Relaxed surfaces of Sc4SnO (C2/c)

Miller indices refer to the conventional cell with roughly a = 14.1 Å, b = 5.4 Å, c = 6.5 Å, beta = 106.3°. A slab's termination, or an adsorbate's site, needn't be the most stable one. Unless it was free, the lattice is the bulk crystal's, which may come from another functional.

A (20-1) slab (4 O, 16 Sc and 4 Sn atoms), relaxed in r2SCAN with the first 12 atoms held:
24
Lattice="5.3054 0 0 2.6527 8.1257 0 0 0 24.5581" pbc="T T F"
Sc 2.892 4.272 10.147
Sc 2.937 7.422 10.189
Sn 3.028 0.898 10.366
Sc 5.59 2.498 10.544
Sc 5.544 5.649 10.586
O 1.326 4.063 11.715
Sc 2.414 2.477 12.843
Sc 2.368 5.627 12.886
Sn 4.93 7.228 13.063
Sc 5.021 0.703 13.24
Sc 5.066 3.854 13.283
O 3.979 2.268 14.411
Sn 2.292 2.785 7.398
Sc 2.436 5.912 7.443
Sc 4.931 1.276 7.683
Sc 5.101 4.388 7.869
Sc 4.987 7.546 7.916
O 3.976 5.873 9.025
Sc 2.906 3.765 15.515
Sc 2.919 0.634 15.55
Sn 5.698 5.322 15.976
Sc 3.047 6.964 15.986
Sc 5.544 2.075 16.066
O 1.239 0.475 16.647

A (100) slab (4 O, 16 Sc and 4 Sn atoms), relaxed in r2SCAN:
24
Lattice="5.3054 0 0 0 6.479 0 0 0 28.4284" pbc="T T F"
Sn 2.119 1.352 7.825
Sc 4.895 2.286 8.878
Sc 0.218 5.662 8.889
Sc 2.38 3.6 10.121
Sc 2.988 0.367 10.301
O 1.327 5.458 10.776
O 3.993 2.239 10.888
Sc 0.316 0.852 11.518
Sc 5.023 4.087 11.484
Sc 2.973 2.133 12.826
Sc 2.311 5.323 12.821
Sn 0.41 2.904 14.229
Sn 4.896 6.101 14.199
Sc 2.332 0.393 15.602
Sc 2.995 3.682 15.608
Sc 4.99 1.674 16.91
Sc 0.283 4.918 16.945
O 1.312 0.287 17.541
O 3.979 3.547 17.652
Sc 2.317 2.159 18.127
Sc 2.925 5.405 18.308
Sc 5.088 3.343 19.539
Sc 0.41 0.24 19.55
Sn 3.186 1.174 20.603

A (10-1) slab (8 O, 32 Sc and 8 Sn atoms), relaxed in r2SCAN with the first 20 atoms held:
48
Lattice="5.3054 0 0 0 13.7622 0 0 0 26.5775" pbc="T T F"
Sc 2.414 1.532 10.77
Sc 0.239 8.413 10.77
Sc 5.021 0.056 11.83
Sc 2.937 6.937 11.83
O 3.979 1.954 12.295
Sn 0.375 5.395 12.295
O 3.979 8.835 12.295
Sn 2.277 12.276 12.295
Sc 2.937 3.852 12.759
Sc 5.021 10.733 12.759
Sc 0.239 2.377 13.819
Sc 2.414 9.258 13.819
Sc 2.892 0.937 13.955
Sc 5.066 7.818 13.955
Sc 2.368 6.342 15.015
Sc 0.284 13.223 15.015
O 1.326 1.359 15.479
Sn 4.93 4.8 15.479
O 1.326 8.241 15.479
Sn 3.028 11.681 15.479
Sc 0.151 3.52 7.536
Sc 2.502 10.401 7.536
Sc 2.774 1.796 7.643
Sc 5.184 8.677 7.643
Sc 0.134 0.686 8.691
Sc 2.519 7.567 8.691
Sn 5.116 5.987 8.991
Sn 2.842 12.868 8.991
O 1.314 2.549 9.103
O 1.338 9.43 9.103
Sc 2.498 4.382 9.47
Sc 0.154 11.263 9.47
Sc 5.094 2.984 10.672
Sc 2.864 9.865 10.672
Sc 2.343 3.281 16.018
Sc 0.31 10.162 16.018
Sc 5.095 1.838 17.029
Sc 2.863 8.719 17.029
Sc 2.41 0.325 17.054
Sc 0.243 7.206 17.054
Sc 3.126 5.883 18.365
Sc 4.832 12.764 18.365
O 3.904 0.838 18.503
O 4.054 7.719 18.503
Sn 0.456 4.374 18.643
Sn 2.196 11.255 18.643
Sc 2.892 2.534 19.019
Sc 5.066 9.415 19.019

A (311) slab (16 O, 64 Sc and 16 Sn atoms), relaxed in r2SCAN:
96
Lattice="8.374 0 0 -1.3487 20.0652 0 0 0 25.9701" pbc="T T F"
O 7.109 1.927 7.754
O 2.61 2.373 7.829
Sc 7.588 8.16 8.312
Sc 2.719 18.088 8.303
Sc 6.869 0.074 8.385
Sc 0.672 2.166 8.377
Sn 5.065 6.294 8.431
Sc 1.987 10.076 8.393
Sn 0.255 16.267 8.405
Sc 3.011 4.16 8.518
Sc 4.27 12.214 8.478
Sc 6.519 14.226 8.599
Sc 3.499 1.106 9.143
Sc 6.183 3.124 9.07
Sc 7.139 11.163 9.346
Sc 1.263 13.142 9.282
Sn 3.578 15.042 9.29
Sn 0.126 4.97 9.399
Sc 2.109 7.135 9.418
Sc 4.827 8.978 9.51
Sc 5.626 17.133 9.466
Sc -0.038 18.931 9.545
O 6.917 9.047 10.146
O 2.044 19.075 10.122
O 2.702 9.05 10.211
O 6.187 19.067 10.254
Sc 4.091 19.261 10.925
Sc 0.605 9.214 10.956
Sc 4.321 5.112 11.097
Sc 6.979 6.952 11.084
Sc 3.204 11.013 11.109
Sc -0.542 15.17 11.119
Sc 2.115 16.982 11.095
Sc 8.116 0.932 11.172
Sn 5.518 12.993 11.219
Sn 2.001 2.937 11.262
Sn 5.039 2.005 11.853
Sn 0.172 12.007 12.024
Sc 1.332 19.931 12.041
Sc 7.192 4.005 12.142
Sc 3.512 8.02 12.059
Sc 6.179 9.862 12.083
Sc 2.359 14.052 12.15
Sc 7.009 18.062 12.114
Sc 1.478 5.751 12.23
Sc 4.987 15.783 12.247
O 7.748 5.945 12.989
O 3.56 5.962 12.967
O 2.883 15.996 12.981
O 7.071 15.979 13.003
Sc 5.644 6.159 13.723
Sc 0.779 16.19 13.74
Sc -0.102 7.89 13.82
Sc 3.439 17.937 13.828
Sc 0.925 2.011 13.929
Sc 3.623 3.879 13.856
Sn 2.085 9.935 13.946
Sc 4.452 12.08 13.887
Sc 7.119 13.921 13.911
Sn 5.592 19.936 14.118
Sn 0.256 19.004 14.708
Sc 3.864 0.944 14.798
Sn 5.113 8.948 14.751
Sc 0.142 4.959 14.875
Sc 2.799 6.771 14.851
Sc 7.427 10.928 14.861
Sc 3.652 14.989 14.886
Sc 6.31 16.829 14.873
Sc 6.54 2.68 15.045
Sc 1.652 12.728 15.014
O 4.444 2.874 15.716
O 0.213 2.867 15.848
O -0.445 12.891 15.759
O 3.715 12.894 15.825
Sc 2.295 3.011 16.425
Sc 5.005 4.809 16.504
Sc 5.804 12.963 16.46
Sc 3.492 10.779 16.624
Sc 0.148 14.806 16.552
Sn 2.131 16.971 16.571
Sn 7.053 6.899 16.68
Sc 0.994 8.799 16.688
Sc 0.107 0.77 16.827
Sc 4.448 18.818 16.9
Sc 4.113 7.716 17.371
Sc 6.361 9.727 17.492
Sn 5.566 15.647 17.539
Sc -0.753 17.782 17.452
Sc 5.111 1.802 17.585
Sn 2.003 5.674 17.565
Sc 0.27 11.865 17.577
Sc 1.585 19.775 17.593
Sc 7.912 3.853 17.667
Sc 3.043 13.781 17.658
O -0.353 19.568 18.141
O 3.522 20.014 18.216

A (310) slab (6 O, 24 Sc and 6 Sn atoms), relaxed in r2SCAN with the first 14 atoms held:
36
Lattice="6.479 0 0 -1.9765 10.4444 0 0 0 24.8982" pbc="T T F"
Sc 2.093 1.14 10.576
Sc 5.333 0.775 10.886
O 1.538 9.941 11.061
Sc -0.281 8.663 11.235
Sc 2.959 8.298 11.545
Sc 4.885 5.862 11.967
Sc 1.645 5.429 12.335
Sn 4.146 2.984 12.535
O 4.777 7.92 12.778
Sn 0.906 2.412 13.022
Sc 1.43 10.411 13.222
Sc -1.81 9.978 13.59
Sc 0.117 7.542 14.012
Sc 3.356 7.177 14.322
Sc 5.203 4.764 7.612
O 3.575 3.437 7.675
Sc 1.694 2.457 7.855
Sc 4.942 1.896 8.168
Sc -1.623 9.887 8.619
Sc 1.647 9.47 8.921
Sn 4.119 6.975 9.184
O 0.282 1.511 9.338
Sn 0.87 6.418 9.512
Sc 3.35 4.026 9.786
Sc 0.089 3.579 10.185
O 1.587 5.871 14.487
Sc -0.221 4.638 14.619
Sc 2.991 4.179 15.167
Sc 5.047 1.729 15.399
Sc 1.716 1.224 15.747
Sn 2.011 9.367 15.958
O 4.919 3.837 16.187
Sn -1.367 8.957 16.403
Sc 1.385 6.416 16.603
Sc 4.759 5.991 16.869
Sc 0.136 3.633 17.343

A (10-1) slab (16 O, 64 Sc and 16 Sn atoms), relaxed in r2SCAN:
96
Lattice="5.3054 0 0 0 27.5243 0 0 0 27.7735" pbc="T T F"
Sc 2.861 24.731 7.534
Sc 5.258 4.168 7.564
Sc 2.618 2.441 7.658
Sc 0.207 22.967 7.658
Sc 5.266 1.31 8.688
Sc 2.85 8.293 8.737
Sc 2.847 21.913 8.724
Sc 5.054 15.177 8.768
Sn 0.322 20.228 8.981
Sn 2.541 27.233 8.975
O 4.084 3.169 9.107
Sn 0.327 6.604 9.078
Sn 2.1 13.3 9.138
O 4.032 23.76 9.09
O 3.808 9.99 9.302
O 3.997 16.846 9.275
Sc 2.984 18.617 9.378
Sc 5.215 25.603 9.445
Sc 2.941 5.042 9.498
Sc 4.726 11.836 9.452
Sc 0.318 3.598 10.672
Sc 2.307 10.499 10.744
Sc 2.798 15.83 10.736
Sc 0.17 17.374 10.748
Sc 2.492 24.198 10.674
Sc 2.994 2.145 10.774
Sc 4.999 8.991 10.778
Sc 5.103 22.757 10.775
Sc 0.388 0.649 11.773
Sc 2.274 7.528 11.766
Sc 0.26 14.411 11.775
Sc 2.353 21.262 11.768
Sn 3.081 26.648 12.248
O 1.418 2.566 12.307
Sn 4.932 6.016 12.27
O 1.228 9.464 12.329
Sn 2.958 12.912 12.289
O 1.301 16.331 12.316
Sn 4.923 19.783 12.306
O 1.351 23.191 12.305
Sc 2.389 18.217 12.748
Sc 0.3 25.094 12.722
Sc 2.452 4.45 12.761
Sc 0.154 11.35 12.78
Sc 5.163 2.96 13.83
Sc 2.895 23.601 13.832
Sc 2.52 1.521 13.922
Sc 0.142 8.424 13.944
Sc 2.785 9.863 13.852
Sc 2.411 15.308 13.942
Sc 5.067 16.731 13.851
Sc 0.239 22.177 13.922
Sc 5.151 0.033 14.993
Sc 2.854 6.934 15.012
Sc 2.916 20.692 15.025
Sc 5.006 13.814 15.051
O 4.078 1.92 15.444
Sn 0.374 5.368 15.503
O 3.887 8.818 15.466
Sn 2.225 12.26 15.526
O 3.954 15.717 15.468
Sn 0.382 19.125 15.468
O 4.005 22.578 15.457
Sn 2.347 25.996 15.485
Sc 3.031 3.856 16.007
Sc 4.917 10.735 16.001
Sc 2.952 17.646 16.006
Sc 5.045 24.498 15.999
Sc 2.999 0.884 17.03
Sc 0.307 2.393 16.996
Sc 2.311 9.239 16.999
Sc 0.202 16.151 16.999
Sc 5.136 21.534 17.025
Sc 2.508 23.078 17.038
Sc 4.988 7.786 17.101
Sc 2.814 14.71 17.1
Sc 2.365 6.341 18.276
Sc 0.091 13.305 18.328
Sc 0.579 27.072 18.322
Sc 2.321 20.291 18.396
O 1.498 1.393 18.472
O 1.309 22.063 18.498
Sn 3.205 25.609 18.636
Sn 4.979 4.78 18.696
O 1.221 8.214 18.667
O 1.273 15.148 18.684
Sn 2.765 11.676 18.798
Sn 4.984 18.681 18.793
Sc 2.455 3.091 19.036
Sc 2.459 16.995 19.049
Sc 0.251 23.731 19.006
Sc 0.04 10.074 19.085
Sc 2.687 8.943 20.115
Sc 5.099 15.942 20.116
Sc 0.048 7.216 20.209
Sc 2.444 14.177 20.24
